Relaxed structures: Mg0.25Zn0.75O/ZnO on Cd0.1875Zn0.8125O(0001)

Each layer is strained to the substrate's lattice, and an alloy is one quasirandom cell.

Bulk Mg0.25Zn0.75O, strained in its (0001) plane (4 Mg, 16 O and 12 Zn atoms), relaxed in r2SCAN+rVV10:
32
Lattice="6.594 0 0 -3.297 5.7106 0 0 0 10.1319" pbc="T T T"
O 1.648 0.955 0.677
O 4.946 0.952 0.681
O 0.003 3.802 0.699
O 3.295 3.802 0.683
Mg 0 1.895 1.201
Zn 3.296 1.892 1.237
Zn -1.648 4.766 1.217
Zn 1.649 4.766 1.232
O -0.003 1.914 3.175
O 3.293 1.898 3.235
O -1.646 4.759 3.209
O 1.64 4.756 3.231
Mg -0.01 3.8 3.745
Zn 1.618 0.948 3.761
Zn 4.968 0.956 3.761
Zn 3.302 3.817 3.756
O 0.008 3.809 5.721
O 3.293 3.803 5.749
O 4.945 0.949 5.752
O 1.648 0.956 5.753
Zn -0.008 1.909 6.299
Mg 3.303 1.906 6.267
Zn -1.65 4.751 6.282
Mg 1.654 4.759 6.272
O 3.3 1.905 8.247
O 0 1.907 8.303
O -1.646 4.757 8.28
O 1.652 4.758 8.252
Zn 4.932 0.945 8.824
Zn 1.665 0.952 8.819
Zn 0.01 3.822 8.834
Zn 3.295 3.803 8.825

Bulk ZnO, strained in its (0001) plane (ZnO), relaxed in r2SCAN+rVV10:
{"group": "P6_3mc", "cell": {"a": 3.297, "c": 5.089}, "sites": [["O", "2b", "1/3", "2/3", 0.633], ["Zn", "2b", "1/3", "2/3", 0.242]]}

A superlattice of the two layers (6 Mg, 48 O and 42 Zn atoms), relaxed in r2SCAN:
96
Lattice="6.594 0 0 -3.297 5.7106 0 0 0 30.4659" pbc="T T T"
O 1.642 0.953 0.676
O 4.948 0.951 0.679
O -0.001 3.792 0.695
O 3.294 3.802 0.682
Mg -0.002 1.89 1.209
Zn 3.295 1.891 1.234
Zn -1.648 4.763 1.223
Zn 1.644 4.762 1.231
O -0.006 1.917 3.175
O 3.291 1.898 3.23
O -1.646 4.757 3.212
O 1.632 4.754 3.229
Zn 1.616 0.95 3.762
Zn 4.964 0.955 3.762
Mg -0.013 3.8 3.751
Zn 3.298 3.817 3.756
O 4.946 0.949 5.75
O 1.655 0.959 5.75
O 0.016 3.812 5.719
O 3.291 3.805 5.745
Zn -0.004 1.91 6.296
Mg 3.308 1.91 6.259
Zn -1.647 4.751 6.273
Mg 1.658 4.763 6.273
O 3.302 1.906 8.23
O 1.65 4.757 8.244
O 0.002 1.907 8.294
O -1.643 4.755 8.268
Zn 4.933 0.945 8.814
Zn 1.667 0.951 8.806
Zn 0.01 3.819 8.832
Zn 3.295 3.803 8.814
O 1.646 0.955 10.795
O 4.95 0.953 10.799
O 0.003 3.794 10.825
O 3.296 3.804 10.8
Mg 0.001 1.89 11.33
Zn -1.646 4.766 11.341
Zn 3.297 1.893 11.35
Zn 1.649 4.765 11.351
O -0.001 1.92 13.302
O 3.296 1.903 13.339
O -1.641 4.757 13.336
O 1.64 4.757 13.342
Zn 1.63 0.954 13.877
Zn 4.962 0.955 13.878
Mg -0.001 3.807 13.876
Zn 3.298 3.816 13.875
O 1.644 0.952 15.871
O 4.949 0.952 15.873
O -0.002 3.805 15.851
O 3.297 3.808 15.874
Zn 0 1.91 16.434
Zn 3.296 1.903 16.419
Zn -1.644 4.756 16.427
Zn 1.643 4.755 16.424
O 0 1.904 18.427
O 3.296 1.903 18.417
O -1.648 4.758 18.422
O 1.647 4.758 18.42
Zn 1.649 0.951 18.978
Zn 4.944 0.951 18.976
Zn 0 3.808 18.98
Zn 3.296 3.806 18.975
O 1.649 0.952 20.974
O 4.945 0.951 20.973
O 0 3.807 20.976
O 3.297 3.807 20.971
Zn -0.001 1.903 21.528
Zn 3.297 1.904 21.529
Zn -1.649 4.759 21.528
Zn 1.649 4.759 21.528
O 0 1.904 23.521
O 3.297 1.904 23.523
O -1.649 4.76 23.522
O 1.648 4.76 23.522
Zn 1.647 0.953 24.075
Zn 4.946 0.953 24.074
Zn 0 3.807 24.074
Zn 3.297 3.808 24.073
O 1.646 0.953 26.068
O 4.947 0.953 26.067
O 0 3.806 26.067
O 3.297 3.809 26.064
Zn 0 1.905 26.625
Zn 3.297 1.905 26.612
Zn -1.649 4.759 26.615
Zn 1.648 4.759 26.614
O -0.001 1.905 28.624
O 3.297 1.905 28.601
O -1.649 4.756 28.606
O 1.648 4.757 28.605
Zn 1.657 0.948 29.155
Zn 4.937 0.947 29.157
Zn 0 3.815 29.164
Zn 3.296 3.806 29.158

A superlattice of the two layers (7 Mg, 48 O and 41 Zn atoms), relaxed in r2SCAN:
96
Lattice="6.594 0 0 -3.297 5.7106 0 0 0 30.4659" pbc="T T T"
O -0.003 1.912 0.674
O 3.293 1.9 0.696
O 1.633 4.75 0.693
O -1.643 4.754 0.674
Zn 1.629 0.943 1.23
Zn 4.957 0.948 1.229
Mg -0.012 3.802 1.222
Zn 3.3 3.818 1.225
O 4.944 0.947 3.22
O 1.657 0.959 3.221
O 0.015 3.814 3.192
O 3.292 3.806 3.217
Mg 3.309 1.911 3.736
Zn -0.005 1.909 3.766
Zn -1.647 4.752 3.755
Mg 1.659 4.762 3.751
O 3.301 1.907 5.71
O -1.645 4.756 5.75
O 1.651 4.758 5.723
O 0 1.906 5.768
Zn 4.932 0.945 6.298
Zn 1.667 0.953 6.287
Zn 0.01 3.819 6.307
Zn 3.294 3.803 6.299
O 1.646 0.957 8.274
O 4.946 0.951 8.283
O 0.002 3.795 8.299
O 3.292 3.803 8.285
Mg -0.001 1.891 8.8
Zn 3.296 1.894 8.84
Zn -1.647 4.767 8.813
Zn 1.646 4.764 8.839
O -0.004 1.919 10.766
O 3.293 1.902 10.831
O -1.645 4.759 10.802
O 1.634 4.755 10.832
Mg -0.013 3.802 11.343
Zn 1.618 0.951 11.351
Zn 4.967 0.958 11.355
Zn 3.301 3.821 11.353
O 1.656 0.96 13.338
O 4.941 0.95 13.343
O 0.015 3.817 13.31
O 3.29 3.805 13.344
Zn -0.005 1.911 13.877
Mg 3.306 1.91 13.862
Zn -1.648 4.754 13.871
Mg 1.657 4.765 13.87
O 3.298 1.904 15.84
O 1.649 4.76 15.844
O -0.001 1.906 15.871
O -1.648 4.758 15.868
Zn 4.939 0.949 16.418
Zn 1.655 0.955 16.415
Zn 0.006 3.812 16.421
Zn 3.292 3.804 16.416
O 1.649 0.952 18.41
O 4.944 0.951 18.413
O 0 3.807 18.415
O 3.296 3.806 18.411
Zn 0 1.902 18.966
Zn 3.297 1.903 18.967
Zn -1.65 4.759 18.966
Zn 1.649 4.758 18.968
O 0 1.903 20.964
O 3.296 1.903 20.965
O -1.649 4.758 20.964
O 1.648 4.758 20.965
Zn 1.648 0.951 21.522
Zn 4.945 0.951 21.521
Zn -0.001 3.806 21.521
Zn 3.297 3.807 21.522
O 1.648 0.95 23.518
O 4.946 0.95 23.517
O -0.001 3.806 23.517
O 3.297 3.806 23.517
Zn -0.001 1.903 24.071
Zn 3.297 1.903 24.068
Zn -1.649 4.757 24.071
Zn 1.648 4.757 24.07
O -0.001 1.904 26.064
O 3.297 1.903 26.061
O -1.648 4.757 26.065
O 1.647 4.757 26.064
Zn 1.649 0.951 26.609
Zn 4.944 0.951 26.612
Zn 0 3.806 26.619
Zn 3.296 3.805 26.612
O 4.94 0.949 28.604
O 1.65 0.952 28.6
O 0 3.807 28.618
O 3.293 3.802 28.606
Zn -0.001 1.894 29.153
Zn 3.295 1.9 29.162
Zn -1.656 4.762 29.151
Zn 1.653 4.761 29.161
